Relaxed surfaces of PdNi4Pt (P4/mmm)

Miller indices refer to the conventional cell with roughly a = 3.7 Å, c = 10.8 Å. A slab's termination, or an adsorbate's site, needn't be the most stable one. Unless it was free, the lattice is the bulk crystal's, which may come from another functional.

A (113) slab (40 Ni, 10 Pd and 10 Pt atoms, net moment 43.1 μB), relaxed in r2SCAN:
60
Lattice="5.2071 0 0 2.6036 13.3503 0 0 0 22.8027" pbc="T T F"
Pd 2.604 8.813 7.062
Pd 5.207 8.829 7.053
Pt 2.604 4.294 7.21
Ni 5.207 4.302 7.246
Ni 1.268 6.453 7.152
Ni 3.939 6.453 7.152
Ni 3.886 11.062 7.229
Ni 6.528 11.062 7.229
Pt 2.604 13.251 7.246
Ni 1.356 2.063 7.284
Ni 3.851 2.063 7.284
Ni 5.207 13.284 7.279
Pd 2.604 7.267 9.247
Pd 5.207 7.27 9.24
Ni 3.908 9.522 9.227
Ni 6.506 9.522 9.227
Ni 1.304 0.58 9.342
Ni 3.903 0.58 9.342
Ni 2.604 2.784 9.333
Pt 5.207 2.78 9.333
Ni 1.295 4.986 9.263
Ni 3.912 4.986 9.263
Ni 2.604 11.724 9.299
Pt 5.207 11.722 9.316
Pt 2.604 1.285 11.45
Ni 1.299 3.464 11.405
Ni 3.908 3.464 11.405
Pd 2.604 5.734 11.401
Pd 5.207 5.734 11.401
Ni 3.908 8.005 11.398
Ni 6.506 8.005 11.398
Pt 2.604 10.184 11.353
Ni 5.207 10.176 11.352
Ni 3.905 12.409 11.401
Ni 6.509 12.409 11.401
Ni 5.207 1.292 11.451
Ni 1.295 6.482 13.54
Ni 3.912 6.482 13.54
Ni 2.604 8.685 13.47
Pt 5.207 8.689 13.47
Ni 3.903 10.888 13.461
Ni 6.511 10.888 13.461
Pt 2.604 13.097 13.486
Ni 5.207 13.094 13.504
Ni 1.299 1.947 13.576
Ni 3.908 1.947 13.576
Pd 2.604 4.201 13.555
Pd 5.207 4.199 13.562
Ni 3.851 9.406 15.519
Ni 6.563 9.406 15.519
Ni 2.604 11.535 15.523
Ni 1.321 0.406 15.574
Ni 3.886 0.406 15.574
Pt 2.604 7.174 15.593
Ni 5.207 7.166 15.557
Pt 5.207 11.568 15.557
Pd 2.604 2.656 15.741
Ni 1.268 5.016 15.65
Ni 3.939 5.016 15.65
Pd 5.207 2.639 15.75

A (001) slab (8 Ni, 2 Pd and 2 Pt atoms, net moment 8.2 μB), relaxed in r2SCAN with the first 4 atoms held:
12
Lattice="3.682 0 0 0 3.682 0 0 0 23.2369" pbc="T T F"
Pt 0 0 10.77
Ni 1.841 1.841 10.765
Ni 1.841 0 12.554
Ni 0 1.841 12.554
Pd 0 0 7.175
Pd 1.841 1.841 7.195
Ni 1.841 0 9.007
Ni 0 1.841 9.007
Ni 1.841 1.841 14.328
Pt 0 0 14.366
Ni 1.841 0 16.05
Ni 0 1.841 16.05

A (112) slab (40 Ni, 10 Pd and 10 Pt atoms, net moment 42.2 μB), relaxed in r2SCAN with the first 24 atoms held:
60
Lattice="5.2071 0 0 0 12.0141 0 0 0 25.649" pbc="T T F"
Ni 1.302 3.186 10.659
Ni 3.905 3.186 10.659
Pt 0 1.015 11.06
Ni 2.604 1.01 11.058
Ni 1.302 10.878 11.47
Ni 3.905 10.878 11.47
Pd 0 8.629 11.833
Pd 2.604 8.629 11.833
Ni 1.302 6.379 12.195
Ni 3.905 6.379 12.195
Pt 0 4.229 12.605
Ni 2.604 4.233 12.608
Ni 1.302 2.058 13.006
Ni 3.905 2.058 13.006
Ni 0 11.896 13.404
Pt 2.604 11.901 13.406
Ni 1.302 9.75 13.816
Ni 3.905 9.75 13.816
Pd 0 7.5 14.179
Pd 2.604 7.5 14.179
Ni 1.302 5.251 14.542
Ni 3.905 5.251 14.542
Ni 0 3.105 14.954
Pt 2.604 3.1 14.952
Pd 0 10.896 7.109
Pd 2.604 10.923 7.112
Ni 1.338 8.651 7.551
Ni 3.869 8.651 7.551
Pt 0 6.521 7.953
Ni 2.604 6.546 7.983
Ni 1.25 4.317 8.379
Ni 3.957 4.317 8.379
Ni 0 2.223 8.744
Pt 2.604 2.201 8.703
Ni 1.312 0.049 9.085
Ni 3.895 0.049 9.085
Pd 0 9.815 9.478
Pd 2.604 9.826 9.492
Ni 1.308 7.543 9.858
Ni 3.899 7.543 9.858
Ni 0 5.362 10.275
Pt 2.604 5.363 10.272
Ni 1.302 0.937 15.33
Ni 3.905 0.937 15.33
Pt 0 10.77 15.708
Ni 2.604 10.786 15.71
Ni 1.298 8.579 16.162
Ni 3.91 8.579 16.162
Pd 0 6.237 16.627
Pd 2.604 6.259 16.644
Ni 1.297 4.088 16.879
Ni 3.91 4.088 16.879
Ni 2.604 1.949 17.243
Pt 0 1.965 17.266
Ni 1.351 11.874 17.598
Ni 3.856 11.874 17.598
Ni 0 9.731 18.031
Pt 2.604 9.734 18.041
Ni 1.246 7.655 18.313
Ni 3.961 7.655 18.313

A (100) slab (24 Ni, 6 Pd and 6 Pt atoms, net moment 25 μB), relaxed in r2SCAN with the first 12 atoms held:
36
Lattice="3.682 0 0 0 10.827 0 0 0 23.485" pbc="T T F"
Pd 0 0 10.822
Ni 1.841 1.87 10.822
Pt 0 3.63 10.822
Ni 1.841 5.414 10.822
Pt 0 7.197 10.822
Ni 1.841 8.957 10.822
Pd 1.841 0 12.663
Ni 0 1.87 12.663
Ni 1.841 3.625 12.663
Ni 0 5.414 12.663
Ni 1.841 7.202 12.663
Ni 0 8.957 12.663
Pd 0 0 6.984
Pt 0 3.655 7.202
Pt 0 7.172 7.202
Ni 1.841 1.905 7.266
Ni 1.841 5.414 7.336
Ni 1.841 8.922 7.266
Pd 1.841 0 8.907
Ni 0 1.842 8.953
Ni 1.841 3.637 9.011
Ni 0 5.414 9.008
Ni 1.841 7.19 9.011
Ni 0 8.985 8.953
Ni 1.841 5.414 14.42
Ni 1.841 1.825 14.543
Pt 0 3.621 14.51
Pt 0 7.206 14.51
Ni 1.841 9.002 14.543
Pd 0 0 14.586
Ni 1.841 3.656 16.225
Ni 1.841 7.171 16.225
Ni 0 1.907 16.292
Ni 0 5.414 16.258
Ni 0 8.92 16.292
Pd 1.841 0 16.52
